Relaxed structures from a DFT study of the reaction O-H* + SiMe3(NEt2) → O-SiMe3* + HNEt2 (first ligand exchange) on amorphous SiO2 with 4.1 OH per nm²

They can include metastable forms and reference structures, such as a clean host or a free molecule. Learned potentials proposed many of the starting structures, and made any amorphous part.

A slab (C7H31NO60Si30), relaxed in r2SCAN+rVV10 with the first 34 atoms held:
129
Lattice="12.0481 0 0 -0.1842 12.0409 0 0 0 27.5" pbc="T T F"
H 6.495 8.504 6
H 1.397 2.37 6.221
H 5.891 4.253 6.189
H 11.44 11.547 6.235
O 0.269 11.591 6.618
O 0.771 2.226 6.933
O 8.161 3.645 7.092
H 10.633 4.226 7.212
Si 6.606 3.958 7.436
Si 6.571 8.685 7.449
Si 0.771 0.764 7.654
O 7.192 10.182 7.743
H 2.94 4.14 7.884
Si 9.444 3.98 8.027
O 5.941 2.668 8.148
O 7.549 7.546 8.092
O 5.076 8.57 8.086
O 2.237 0.405 8.21
O 6.488 5.182 8.481
O 9.145 0.083 8.704
O 11.695 0.874 8.784
O 9.067 5.368 8.81
O 3.884 10.753 8.875
O 9.703 2.679 8.951
Si 7.654 6.183 8.968
Si 7.948 10.878 9
Si 3.326 0.06 9.347
Si 10.2 1.178 9.301
Si 4.285 9.267 9.312
O 8.806 9.659 9.647
O 2.968 8.441 9.835
O 6.863 11.426 10.101
O 5.329 9.28 10.562
O 2.308 11.819 10.685
Si 3.016 4.29 9.329
O 3.025 5.887 9.451
O 4.473 1.161 9.661
Si 5.368 2.512 9.669
O 4.382 3.74 9.992
O 1.803 3.589 10.151
O 7.321 6.419 10.536
Si 2.853 7.016 10.561
O 6.538 2.621 10.8
O 10.351 1.095 10.904
O 1.399 6.78 11.244
Si 9.197 9.47 11.213
O 10.686 9.994 11.481
O 11.733 3.266 11.574
O 4.132 7.027 11.573
Si 1.302 3.311 11.669
O 9.001 7.958 11.716
Si 7.105 11.488 11.706
O 9.046 3.172 11.797
Si 10.455 2.35 11.934
Si 4.963 8.396 11.909
O 7.962 0.859 12.042
Si 7.607 2.433 12.01
Si 7.66 7.075 11.968
Si 2.01 0.283 12.14
O 8.176 10.356 12.102
O 1.959 1.919 12.225
O 0.332 11.789 12.372
O 6.406 7.983 12.496
O 1.708 4.584 12.627
Si 1.174 6.132 12.717
O 5.864 11.321 12.729
O 3.975 9.256 12.849
Si 11.42 10.576 12.795
O 7.957 6.034 13.162
O 11.723 6.151 13.332
O 2.767 11.623 13.264
O 10.723 1.802 13.423
O 0.225 9.324 13.355
O 7.097 2.764 13.51
O 1.971 7.199 13.667
O 10.337 11.21 13.843
Si 3.371 10.275 13.952
Si 1.17 8.46 14.351
Si 5.947 11.277 14.382
Si 10.266 0.66 14.475
H 7.998 10.374 14.476
Si 8.296 6.4 14.722
O 8.723 0.977 14.815
O 9.74 7.154 14.75
Si 7.348 1.868 14.868
H 1.935 3.48 14.884
Si 11.238 6.567 14.855
O 2.283 9.499 14.876
O 7.124 10.262 14.867
O 4.566 10.679 14.943
O 6.203 0.733 14.951
H 7.029 8.221 15.171
H 2.402 1.158 15.437
O 7.149 7.291 15.408
O 0.18 7.75 15.418
H 2.278 5.691 15.527
H 0.517 2.749 15.593
O 8.471 5.026 15.582
O 11.169 0.686 15.815
C 1.533 3.084 15.82
H 4.159 4.11 15.773
O 11.231 5.287 15.833
H 9.395 4.886 15.866
H 7.58 3.696 16.065
O 7.248 2.78 16.175
H 0.068 4.9 16.213
C 2.359 1.879 16.257
H 4.574 5.685 16.435
H 10.922 1.284 16.524
H 3.381 2.147 16.519
C 2.467 5.263 16.516
C 3.924 4.817 16.57
N 1.444 4.224 16.764
H 1.908 1.366 17.108
H 2.298 6.072 17.232
H 4.175 4.348 17.522
H 10.835 3.058 17.644
H 11.911 1.736 18.196
C 11.573 2.755 18.394
Si 0.955 3.962 18.443
H 11.667 6.06 18.467
C 0.368 5.6 19.115
H 2.747 2.382 19.186
H 1.182 6.314 19.251
H 11.061 2.741 19.358
C 2.309 3.31 19.554
H 3.115 4.04 19.664
H 11.959 5.445 20.096
H 1.908 3.119 20.553

A slab (C7H31NO60Si30), relaxed in r2SCAN+rVV10 with the first 34 atoms held:
129
Lattice="12.0481 0 0 -0.1842 12.0409 0 0 0 27.5" pbc="T T F"
H 6.495 8.504 6
H 1.397 2.37 6.221
H 5.891 4.253 6.189
H 11.44 11.547 6.235
O 0.269 11.591 6.618
O 0.771 2.226 6.933
O 8.161 3.645 7.092
H 10.633 4.226 7.212
Si 6.606 3.958 7.436
Si 6.571 8.685 7.449
Si 0.771 0.764 7.654
O 7.192 10.182 7.743
H 2.94 4.14 7.884
Si 9.444 3.98 8.027
O 5.941 2.668 8.148
O 7.549 7.546 8.092
O 5.076 8.57 8.086
O 2.237 0.405 8.21
O 6.488 5.182 8.481
O 9.145 0.083 8.704
O 11.695 0.874 8.784
O 9.067 5.368 8.81
O 3.884 10.753 8.875
O 9.703 2.679 8.951
Si 7.654 6.183 8.968
Si 7.948 10.878 9
Si 3.326 0.06 9.347
Si 10.2 1.178 9.301
Si 4.285 9.267 9.312
O 8.806 9.659 9.647
O 2.968 8.441 9.835
O 6.863 11.426 10.101
O 5.329 9.28 10.562
O 2.308 11.819 10.685
Si 3.018 4.299 9.327
O 3.037 5.896 9.445
O 4.473 1.162 9.661
Si 5.366 2.513 9.668
O 4.38 3.74 9.991
O 1.799 3.613 10.151
O 7.332 6.422 10.539
Si 2.853 7.016 10.563
O 6.536 2.626 10.798
O 10.359 1.107 10.904
O 1.402 6.761 11.246
Si 9.198 9.479 11.214
O 10.681 10.025 11.476
O 11.739 3.284 11.576
O 4.131 7.028 11.577
Si 1.309 3.325 11.67
O 9.011 7.967 11.72
Si 7.108 11.493 11.706
O 9.044 3.184 11.786
Si 10.456 2.369 11.926
Si 4.968 8.395 11.909
O 7.968 0.866 12.026
Si 7.608 2.438 12.004
Si 7.673 7.078 11.971
Si 2.017 0.295 12.137
O 8.174 10.359 12.103
O 1.97 1.929 12.206
O 0.336 11.815 12.387
O 6.41 7.976 12.498
O 1.724 4.582 12.645
Si 1.189 6.13 12.733
O 5.869 11.329 12.733
O 3.981 9.263 12.844
Si 11.412 10.605 12.795
O 7.983 6.037 13.162
O 0.216 9.347 13.343
O 2.779 11.641 13.261
O 10.718 1.83 13.419
O 11.751 6.126 13.38
O 7.096 2.764 13.503
O 1.976 7.231 13.651
O 10.335 11.239 13.848
Si 3.381 10.288 13.943
Si 1.171 8.489 14.33
Si 5.952 11.283 14.386
Si 10.25 0.697 14.476
H 8.015 10.419 14.537
Si 8.331 6.378 14.726
O 8.694 0.952 14.787
O 9.774 7.126 14.778
Si 7.337 1.867 14.865
Si 11.281 6.569 14.901
O 2.278 9.528 14.864
O 7.126 10.27 14.879
O 4.572 10.675 14.941
O 6.182 0.741 14.95
H 1.006 2.655 14.998
H 2.76 2.639 15.128
H 2.247 4.997 15.233
H 7.056 8.192 15.185
O 7.183 7.262 15.421
O 0.194 7.794 15.417
H 1.877 1.233 15.643
C 1.84 2.329 15.628
O 8.507 4.988 15.562
H 4.56 5.842 15.644
O 11.042 0.84 15.872
H 11.975 1.064 15.854
H 9.405 4.863 15.916
O 11.322 5.326 15.929
H 7.588 3.682 16.071
O 7.221 2.78 16.168
C 2.53 5.406 16.207
H 2.289 6.469 16.177
H 4.356 4.207 16.268
C 4.035 5.242 16.391
H 0.12 5.099 16.451
N 1.652 4.777 17.218
Si 1.743 3.012 17.371
H 4.37 5.585 17.371
H 4.171 2.596 17.84
H 11.334 2.836 17.775
H 1.544 7.546 17.86
H -0.005 6.782 18.214
H 0.124 1.379 18.288
C 3.222 2.419 18.347
C 0.193 2.469 18.257
H 3.137 1.342 18.515
C 1.696 5.473 18.524
C 1.04 6.844 18.523
H 2.733 5.561 18.873
H 0.193 2.813 19.293
H 3.273 2.894 19.33
H 1.181 4.841 19.252
H 1.074 7.262 19.53

A slab (C7H31NO60Si30), relaxed in r2SCAN+rVV10 with the first 34 atoms held:
129
Lattice="12.0481 0 0 -0.1842 12.0409 0 0 0 27.5" pbc="T T F"
H 6.495 8.504 6
H 1.397 2.37 6.221
H 5.891 4.253 6.189
H 11.44 11.547 6.236
O 0.269 11.59 6.618
O 0.771 2.226 6.933
O 8.161 3.645 7.092
H 10.634 4.226 7.212
Si 6.606 3.958 7.436
Si 6.571 8.685 7.449
Si 0.771 0.764 7.654
O 7.192 10.182 7.744
H 2.94 4.14 7.884
Si 9.444 3.98 8.027
O 5.941 2.668 8.148
O 7.549 7.546 8.092
O 5.076 8.57 8.086
O 2.237 0.405 8.21
O 6.488 5.182 8.481
O 9.145 0.083 8.704
O 11.695 0.874 8.784
O 9.067 5.368 8.81
O 3.884 10.753 8.875
O 9.703 2.679 8.951
Si 7.654 6.183 8.968
Si 7.948 10.878 9
Si 3.326 0.06 9.346
Si 10.2 1.178 9.301
Si 4.285 9.267 9.312
O 8.806 9.659 9.647
O 2.968 8.441 9.835
O 6.863 11.426 10.101
O 5.329 9.28 10.562
O 2.308 11.819 10.685
Si 3.015 4.297 9.33
O 3.028 5.894 9.454
O 4.474 1.162 9.661
Si 5.367 2.513 9.669
O 4.381 3.741 9.991
O 1.8 3.61 10.159
O 7.326 6.42 10.537
Si 2.852 7.018 10.569
O 6.537 2.625 10.802
O 10.357 1.1 10.903
Si 9.201 9.472 11.21
O 1.404 6.773 11.264
O 10.692 9.999 11.462
O 11.738 3.274 11.582
O 4.132 7.031 11.58
Si 1.307 3.321 11.678
O 9.006 7.961 11.718
Si 7.112 11.491 11.704
O 9.05 3.178 11.792
Si 10.459 2.356 11.932
Si 4.966 8.399 11.911
O 7.97 0.863 12.032
Si 7.612 2.435 12.006
Si 7.664 7.078 11.968
Si 2.016 0.293 12.139
O 8.183 10.359 12.1
O 1.971 1.926 12.213
O 0.334 11.808 12.367
O 6.409 7.985 12.496
O 1.711 4.581 12.653
Si 1.183 6.13 12.743
O 5.874 11.325 12.732
O 3.98 9.265 12.849
Si 11.431 10.583 12.773
O 7.961 6.038 13.163
O 0.255 9.335 13.311
O 2.774 11.637 13.264
O 10.723 1.806 13.421
O 11.736 6.144 13.374
O 7.109 2.761 13.51
O 1.978 7.207 13.683
O 10.339 11.198 13.823
Si 3.381 10.29 13.949
Si 1.181 8.485 14.333
Si 5.96 11.279 14.384
Si 10.277 0.647 14.461
H 8.011 10.379 14.487
Si 8.304 6.411 14.72
O 9.744 7.17 14.747
O 8.733 0.96 14.802
Si 7.367 1.862 14.866
Si 11.247 6.606 14.883
O 2.289 9.519 14.874
O 7.133 10.259 14.868
O 4.577 10.682 14.942
O 6.217 0.733 14.958
H 0.951 2.906 15.02
H 7.036 8.231 15.17
H 2.696 2.807 15.288
H 2.229 5.228 15.432
O 7.154 7.299 15.407
O 0.17 7.818 15.408
O 8.488 5.038 15.583
H 1.661 1.434 15.677
C 1.723 2.524 15.694
O 11.186 0.641 15.792
H 9.394 4.933 15.927
O 11.265 5.37 15.922
H 7.608 3.694 16.055
H 4.55 5.904 16.085
O 7.28 2.779 16.171
H 11.103 1.368 16.413
C 2.455 5.561 16.448
H 0.048 5.201 16.504
H 2.271 6.637 16.468
H 4.193 4.249 16.573
C 3.926 5.294 16.742
Si 1.485 3.15 17.431
N 1.474 4.921 17.355
H 11.032 3.03 17.493
H 4.191 5.548 17.769
H 0.947 7.597 17.949
C 11.855 2.68 18.126
H 3.801 2.612 18.196
H 11.776 1.599 18.266
H 11.581 6.645 18.395
C 2.79 2.469 18.58
H 2.639 1.394 18.712
C 1.407 5.595 18.67
C 0.568 6.864 18.661
H 2.419 5.819 19.026
H 11.688 3.123 19.111
H 0.982 4.896 19.396
H 2.74 2.927 19.571
H 0.578 7.323 19.651

A slab (H12O60Si29), relaxed in r2SCAN+rVV10 with the first 34 atoms held:
101
Lattice="12.0481 0 0 -0.1842 12.0409 0 0 0 27.5" pbc="T T F"
H 6.495 8.504 6
H 1.397 2.37 6.221
H 5.891 4.253 6.189
H 11.44 11.547 6.236
O 0.269 11.59 6.618
O 0.771 2.226 6.933
O 8.161 3.645 7.092
H 10.634 4.226 7.212
Si 6.606 3.958 7.436
Si 6.571 8.685 7.449
Si 0.771 0.764 7.654
O 7.192 10.182 7.744
H 2.94 4.14 7.884
Si 9.444 3.98 8.027
O 5.941 2.668 8.148
O 7.549 7.546 8.092
O 5.076 8.57 8.086
O 2.237 0.405 8.21
O 6.488 5.182 8.481
O 9.145 0.083 8.704
O 11.695 0.874 8.784
O 9.067 5.368 8.81
O 3.884 10.753 8.875
O 9.703 2.679 8.951
Si 7.654 6.183 8.968
Si 7.948 10.878 9
Si 3.326 0.06 9.346
Si 10.2 1.178 9.301
Si 4.285 9.267 9.312
O 8.806 9.659 9.647
O 2.968 8.441 9.835
O 6.863 11.426 10.101
O 5.329 9.28 10.562
O 2.308 11.819 10.685
Si 3.013 4.294 9.331
O 3.011 5.891 9.458
O 4.471 1.164 9.66
Si 5.366 2.515 9.67
O 4.383 3.746 9.988
O 1.805 3.597 10.161
O 7.32 6.419 10.536
Si 2.853 7.019 10.571
O 6.531 2.625 10.807
O 10.349 1.09 10.902
Si 9.2 9.472 11.214
O 1.41 6.784 11.28
O 10.689 9.988 11.493
O 11.73 3.265 11.562
O 4.137 7.027 11.575
Si 1.298 3.308 11.675
O 9.001 7.959 11.714
Si 7.108 11.489 11.705
O 9.046 3.175 11.783
Si 10.452 2.35 11.924
Si 4.96 8.401 11.91
O 7.96 0.862 12.04
Si 7.608 2.436 12.01
Si 7.653 7.084 11.964
Si 2.016 0.281 12.143
O 8.186 10.364 12.102
O 1.955 1.915 12.22
O 0.34 11.78 12.369
O 6.407 8.001 12.489
O 1.686 4.57 12.653
Si 1.179 6.121 12.747
O 5.867 11.317 12.727
O 3.964 9.256 12.846
Si 11.435 10.567 12.803
O 7.933 6.051 13.169
O 0.24 9.307 13.35
O 2.772 11.624 13.268
O 10.721 1.805 13.412
O 11.714 6.149 13.35
O 7.124 2.765 13.519
O 1.968 7.168 13.721
O 10.375 11.21 13.869
Si 3.375 10.277 13.956
Si 1.181 8.456 14.365
Si 5.955 11.278 14.379
Si 10.292 0.669 14.479
H 8.025 10.425 14.517
Si 8.234 6.468 14.724
O 9.702 7.186 14.745
O 8.74 0.945 14.813
Si 11.198 6.622 14.836
O 6.221 0.733 14.945
Si 7.376 1.857 14.869
O 2.289 9.499 14.883
O 7.139 10.269 14.864
O 4.579 10.67 14.938
H 7.035 8.352 15.136
O 7.112 7.413 15.363
O 0.157 7.766 15.424
O 8.346 5.117 15.628
O 11.204 0.763 15.812
O 11.125 5.343 15.852
H 9.241 4.957 15.965
H 7.53 3.708 16.057
O 7.321 2.761 16.182
H 11.938 4.944 16.169
H 10.874 1.28 16.548

A slab (C3H20O60Si30), relaxed in r2SCAN+rVV10 with the first 34 atoms held:
113
Lattice="12.0481 0 0 -0.1842 12.0409 0 0 0 27.5" pbc="T T F"
H 6.495 8.504 6
H 1.397 2.37 6.221
H 5.891 4.253 6.189
H 11.44 11.547 6.235
O 0.269 11.591 6.618
O 0.771 2.226 6.933
O 8.161 3.645 7.092
H 10.633 4.226 7.212
Si 6.606 3.958 7.436
Si 6.571 8.685 7.449
Si 0.771 0.764 7.654
O 7.192 10.182 7.743
H 2.94 4.14 7.884
Si 9.444 3.98 8.027
O 5.941 2.668 8.148
O 7.549 7.546 8.092
O 5.076 8.57 8.086
O 2.237 0.405 8.21
O 6.488 5.182 8.481
O 9.145 0.083 8.704
O 11.695 0.874 8.784
O 9.067 5.368 8.81
O 3.884 10.753 8.875
O 9.703 2.679 8.951
Si 7.654 6.183 8.968
Si 7.948 10.878 9
Si 3.326 0.06 9.347
Si 10.2 1.178 9.301
Si 4.285 9.267 9.312
O 8.806 9.659 9.647
O 2.968 8.441 9.835
O 6.863 11.426 10.101
O 5.329 9.28 10.562
O 2.308 11.819 10.685
Si 3.014 4.294 9.332
O 2.998 5.889 9.472
O 4.471 1.165 9.662
Si 5.368 2.515 9.672
O 4.385 3.748 9.987
O 1.807 3.585 10.156
O 7.319 6.417 10.536
Si 2.846 7.024 10.58
O 6.529 2.623 10.816
O 10.359 1.093 10.901
Si 9.203 9.468 11.21
O 1.406 6.798 11.297
O 10.697 9.977 11.475
O 11.733 3.276 11.569
O 4.132 7.033 11.582
Si 1.301 3.312 11.672
O 9.003 7.955 11.71
Si 7.115 11.489 11.705
O 9.05 3.178 11.776
Si 10.456 2.354 11.921
Si 4.962 8.404 11.912
O 7.975 0.86 12.031
Si 7.617 2.432 12.012
Si 7.655 7.083 11.964
Si 2.012 0.282 12.14
O 8.188 10.358 12.098
O 1.952 1.916 12.223
O 0.338 11.78 12.372
O 6.409 8.001 12.488
O 1.701 4.576 12.643
O 5.876 11.327 12.732
Si 1.186 6.124 12.762
O 3.97 9.266 12.848
Si 11.435 10.557 12.789
O 7.937 6.055 13.173
O 0.255 9.305 13.333
O 2.77 11.636 13.273
O 10.725 1.807 13.408
O 11.728 6.13 13.385
O 7.155 2.751 13.53
O 1.975 7.17 13.737
O 10.353 11.187 13.839
Si 3.38 10.288 13.956
Si 1.185 8.465 14.366
Si 5.967 11.285 14.385
Si 10.326 0.65 14.47
H 8.033 10.427 14.541
Si 8.236 6.484 14.727
O 9.701 7.215 14.741
O 8.775 0.918 14.823
Si 7.423 1.844 14.882
H 0.479 3.312 14.878
Si 11.192 6.64 14.854
O 2.289 9.515 14.884
O 7.14 10.261 14.865
O 4.581 10.689 14.938
O 6.252 0.733 14.963
H 1.898 2.321 15.112
H 7.035 8.365 15.134
O 7.108 7.425 15.36
O 0.151 7.794 15.425
C 1.111 2.859 15.647
O 8.354 5.139 15.637
O 11.27 0.737 15.752
O 11.091 5.392 15.899
H 11.834 4.792 16.018
H 9.257 4.992 15.966
H 7.573 3.709 16.054
O 7.375 2.76 16.186
H 1.615 3.647 16.217
Si 0.136 1.696 16.742
H 1.905 0 17.004
H 10.216 3.098 17.3
C 1.283 0.586 17.684
C 11.022 2.62 17.863
H 1.951 1.162 18.329
H 0.544 11.93 18.315
H 11.53 3.391 18.448
H 10.548 1.931 18.567

A slab (C3H20O60Si30), relaxed in r2SCAN+rVV10 with the first 34 atoms held:
113
Lattice="12.0481 0 0 -0.1842 12.0409 0 0 0 27.5" pbc="T T F"
H 6.495 8.504 6
H 1.397 2.37 6.221
H 5.891 4.253 6.189
H 11.44 11.547 6.235
O 0.269 11.591 6.618
O 0.771 2.226 6.933
O 8.161 3.645 7.092
H 10.633 4.226 7.212
Si 6.606 3.958 7.436
Si 6.571 8.685 7.449
Si 0.771 0.764 7.654
O 7.192 10.182 7.743
H 2.94 4.14 7.884
Si 9.444 3.98 8.027
O 5.941 2.668 8.148
O 7.549 7.546 8.092
O 5.076 8.57 8.086
O 2.237 0.405 8.21
O 6.488 5.182 8.481
O 9.145 0.083 8.704
O 11.695 0.874 8.784
O 9.067 5.368 8.81
O 3.884 10.753 8.875
O 9.703 2.679 8.951
Si 7.654 6.183 8.968
Si 7.948 10.878 9
Si 3.326 0.06 9.347
Si 10.2 1.178 9.301
Si 4.285 9.267 9.312
O 8.806 9.659 9.647
O 2.968 8.441 9.835
O 6.863 11.426 10.101
O 5.329 9.28 10.562
O 2.308 11.819 10.685
Si 3.014 4.294 9.331
O 3 5.889 9.47
O 4.47 1.166 9.661
Si 5.368 2.515 9.671
O 4.385 3.748 9.987
O 1.807 3.585 10.154
O 7.32 6.417 10.537
Si 2.847 7.023 10.578
O 6.529 2.623 10.815
O 10.358 1.094 10.901
Si 9.201 9.468 11.211
O 1.405 6.797 11.293
O 10.694 9.98 11.481
O 11.732 3.277 11.565
O 4.131 7.032 11.581
Si 1.301 3.311 11.669
O 9.002 7.956 11.711
Si 7.114 11.489 11.705
O 9.048 3.179 11.773
Si 10.455 2.357 11.919
Si 4.961 8.404 11.911
O 7.973 0.86 12.033
Si 7.616 2.433 12.012
Si 7.655 7.083 11.965
Si 2.011 0.281 12.14
O 8.186 10.359 12.099
O 1.951 1.915 12.221
O 0.337 11.78 12.373
O 6.407 8 12.488
O 1.702 4.576 12.64
O 5.873 11.325 12.73
Si 1.186 6.123 12.758
O 3.968 9.265 12.847
Si 11.43 10.561 12.795
O 7.938 6.055 13.174
O 0.246 9.308 13.344
O 2.767 11.635 13.274
O 10.725 1.813 13.407
O 11.728 6.128 13.381
O 7.153 2.755 13.529
O 1.973 7.173 13.732
O 10.352 11.197 13.845
Si 3.378 10.286 13.955
Si 1.182 8.463 14.367
Si 5.964 11.284 14.382
Si 10.323 0.662 14.473
H 8.032 10.431 14.543
Si 8.237 6.479 14.729
O 9.705 7.203 14.746
O 8.771 0.927 14.824
Si 7.415 1.848 14.881
H 0.528 3.295 14.887
Si 11.197 6.629 14.855
O 2.288 9.513 14.884
O 7.138 10.262 14.863
O 4.579 10.687 14.938
O 6.248 0.733 14.957
H 1.941 2.277 15.027
H 7.038 8.364 15.132
O 7.112 7.424 15.361
O 0.155 7.783 15.428
C 1.187 2.809 15.613
O 8.35 5.133 15.639
O 11.258 0.762 15.76
O 11.099 5.373 15.892
H 11.853 4.794 16.034
H 9.253 4.976 15.959
H 7.561 3.707 16.061
O 7.351 2.761 16.187
H 1.725 3.574 16.184
Si 0.24 1.631 16.716
H 1.781 11.912 16.774
C 1.396 0.427 17.522
H 10.49 3.162 17.481
C 11.256 2.55 17.962
H 0.666 11.745 18.132
H 2.113 0.937 18.17
H 10.737 1.848 18.617
H 11.863 3.205 18.593

A slab (C3H20O60Si30), relaxed in r2SCAN+rVV10 with the first 34 atoms held:
113
Lattice="12.0481 0 0 -0.1842 12.0409 0 0 0 27.5" pbc="T T F"
H 6.495 8.504 6
H 1.397 2.37 6.221
H 5.891 4.253 6.189
H 11.44 11.547 6.235
O 0.269 11.591 6.618
O 0.771 2.226 6.933
O 8.161 3.645 7.092
H 10.633 4.226 7.212
Si 6.606 3.958 7.436
Si 6.571 8.685 7.449
Si 0.771 0.764 7.654
O 7.192 10.182 7.743
H 2.94 4.14 7.884
Si 9.444 3.98 8.027
O 5.941 2.668 8.148
O 7.549 7.546 8.092
O 5.076 8.57 8.086
O 2.237 0.405 8.21
O 6.488 5.182 8.481
O 9.145 0.083 8.704
O 11.695 0.874 8.784
O 9.067 5.368 8.81
O 3.884 10.753 8.875
O 9.703 2.679 8.951
Si 7.654 6.183 8.968
Si 7.948 10.878 9
Si 3.326 0.06 9.347
Si 10.2 1.178 9.301
Si 4.285 9.267 9.312
O 8.806 9.659 9.647
O 2.968 8.441 9.835
O 6.863 11.426 10.101
O 5.329 9.28 10.562
O 2.308 11.819 10.685
Si 3.015 4.295 9.329
O 3.016 5.892 9.453
O 4.471 1.165 9.661
Si 5.366 2.516 9.669
O 4.384 3.747 9.988
O 1.808 3.597 10.159
O 7.324 6.418 10.538
Si 2.855 7.018 10.567
O 6.532 2.633 10.803
O 10.351 1.094 10.902
Si 9.198 9.474 11.215
O 1.411 6.779 11.273
O 10.686 9.991 11.499
O 11.73 3.274 11.552
O 4.136 7.026 11.575
Si 1.297 3.306 11.671
O 9.001 7.962 11.717
Si 7.108 11.493 11.704
O 9.045 3.18 11.786
Si 10.454 2.358 11.92
Si 4.961 8.4 11.909
O 7.96 0.867 12.024
Si 7.607 2.439 12.007
Si 7.656 7.084 11.966
Si 2.012 0.278 12.143
O 8.183 10.366 12.104
O 1.949 1.912 12.22
O 0.338 11.776 12.374
O 6.407 7.998 12.489
O 1.688 4.566 12.653
Si 1.18 6.118 12.739
O 5.867 11.325 12.729
O 3.965 9.253 12.846
Si 11.428 10.569 12.813
O 7.942 6.057 13.176
O 11.713 6.137 13.34
O 2.766 11.619 13.271
O 10.735 1.821 13.408
O 0.227 9.307 13.368
O 7.114 2.763 13.514
O 1.964 7.167 13.714
O 10.37 11.216 13.878
Si 3.372 10.271 13.956
Si 1.174 8.447 14.37
Si 5.952 11.282 14.381
Si 10.298 0.691 14.477
H 8.013 10.423 14.477
Si 8.234 6.475 14.734
O 8.728 0.925 14.763
Si 11.196 6.596 14.83
O 9.708 7.186 14.767
Si 7.38 1.849 14.86
O 2.286 9.491 14.883
O 7.141 10.274 14.861
O 4.575 10.67 14.938
O 6.214 0.734 14.954
H 7.038 8.365 15.131
O 7.114 7.427 15.365
O 0.154 7.742 15.424
O 8.332 5.128 15.644
O 11.17 0.888 15.8
H 11.8 4.626 15.794
O 11.114 5.297 15.819
H 9.24 4.937 15.93
H 7.546 3.699 16.056
O 7.347 2.749 16.176
H 11.656 10.08 16.884
H 1.037 11.1 17.079
H 8.831 11.225 17.295
Si 11.19 0.371 17.385
C 0.036 10.9 17.466
H 8.799 0.861 17.805
C 9.262 12.026 17.902
H 0.862 2.024 18.043
H 11.279 2.674 18.27
C 11.897 1.779 18.372
H 0.144 10.546 18.494
H 9.23 11.698 18.943
H 11.946 1.534 19.435

A slab (C3H20O60Si30), relaxed in r2SCAN+rVV10 with the first 34 atoms held:
113
Lattice="12.0481 0 0 -0.1842 12.0409 0 0 0 27.5" pbc="T T F"
H 6.495 8.504 6
H 1.397 2.37 6.221
H 5.891 4.253 6.189
H 11.44 11.547 6.236
O 0.269 11.59 6.618
O 0.771 2.226 6.933
O 8.161 3.645 7.092
H 10.634 4.226 7.212
Si 6.606 3.958 7.436
Si 6.571 8.685 7.449
Si 0.771 0.764 7.654
O 7.192 10.182 7.744
H 2.94 4.14 7.884
Si 9.444 3.98 8.027
O 5.941 2.668 8.148
O 7.549 7.546 8.092
O 5.076 8.57 8.086
O 2.237 0.405 8.21
O 6.488 5.182 8.481
O 9.145 0.083 8.704
O 11.695 0.874 8.784
O 9.067 5.368 8.81
O 3.884 10.753 8.875
O 9.703 2.679 8.951
Si 7.654 6.183 8.968
Si 7.948 10.878 9
Si 3.326 0.06 9.346
Si 10.2 1.178 9.301
Si 4.285 9.267 9.312
O 8.806 9.659 9.647
O 2.968 8.441 9.835
O 6.863 11.426 10.101
O 5.329 9.28 10.562
O 2.308 11.819 10.685
Si 3.014 4.294 9.331
O 3.001 5.889 9.47
O 4.471 1.165 9.662
Si 5.368 2.515 9.672
O 4.384 3.748 9.988
O 1.806 3.587 10.155
O 7.32 6.418 10.536
Si 2.848 7.023 10.578
O 6.529 2.624 10.816
O 10.358 1.094 10.901
Si 9.202 9.468 11.211
O 1.407 6.796 11.295
O 10.696 9.979 11.477
O 11.732 3.276 11.567
O 4.133 7.032 11.581
Si 1.301 3.311 11.671
O 9.003 7.956 11.711
Si 7.114 11.489 11.705
O 9.049 3.178 11.776
Si 10.455 2.355 11.921
Si 4.962 8.404 11.912
O 7.972 0.861 12.031
Si 7.616 2.433 12.012
Si 7.655 7.083 11.965
Si 2.011 0.282 12.14
O 8.187 10.359 12.098
O 1.952 1.916 12.222
O 0.337 11.78 12.371
O 6.408 8.001 12.489
O 1.702 4.575 12.643
O 5.875 11.326 12.732
Si 1.186 6.123 12.759
O 3.968 9.265 12.847
Si 11.434 10.559 12.791
O 7.937 6.054 13.172
O 0.252 9.305 13.335
O 2.768 11.635 13.273
O 10.725 1.809 13.408
O 11.727 6.131 13.379
O 7.153 2.753 13.529
O 1.975 7.17 13.734
O 10.355 11.19 13.843
Si 3.378 10.286 13.955
Si 1.183 8.463 14.365
Si 5.964 11.284 14.385
Si 10.323 0.655 14.471
H 8.033 10.438 14.56
Si 8.236 6.478 14.727
O 9.702 7.207 14.743
O 8.769 0.915 14.816
Si 7.418 1.844 14.88
H 0.507 3.285 14.899
Si 11.194 6.634 14.852
O 2.288 9.513 14.884
O 7.136 10.262 14.869
O 4.579 10.688 14.938
O 6.246 0.734 14.959
H 1.933 2.291 15.078
H 7.035 8.36 15.133
O 7.109 7.42 15.361
O 0.151 7.789 15.424
C 1.159 2.817 15.643
O 8.353 5.133 15.637
O 11.254 0.751 15.76
O 11.097 5.38 15.891
H 11.848 4.793 16.022
H 9.257 4.978 15.957
H 7.572 3.704 16.058
O 7.371 2.756 16.187
H 1.671 3.596 16.217
Si 0.201 1.639 16.737
H 1.726 11.909 16.843
H 10.409 3.145 17.447
C 1.348 0.449 17.577
C 11.178 2.554 17.95
H 2.07 0.969 18.211
H 0.611 11.789 18.205
H 10.659 1.85 18.604
H 11.758 3.228 18.585
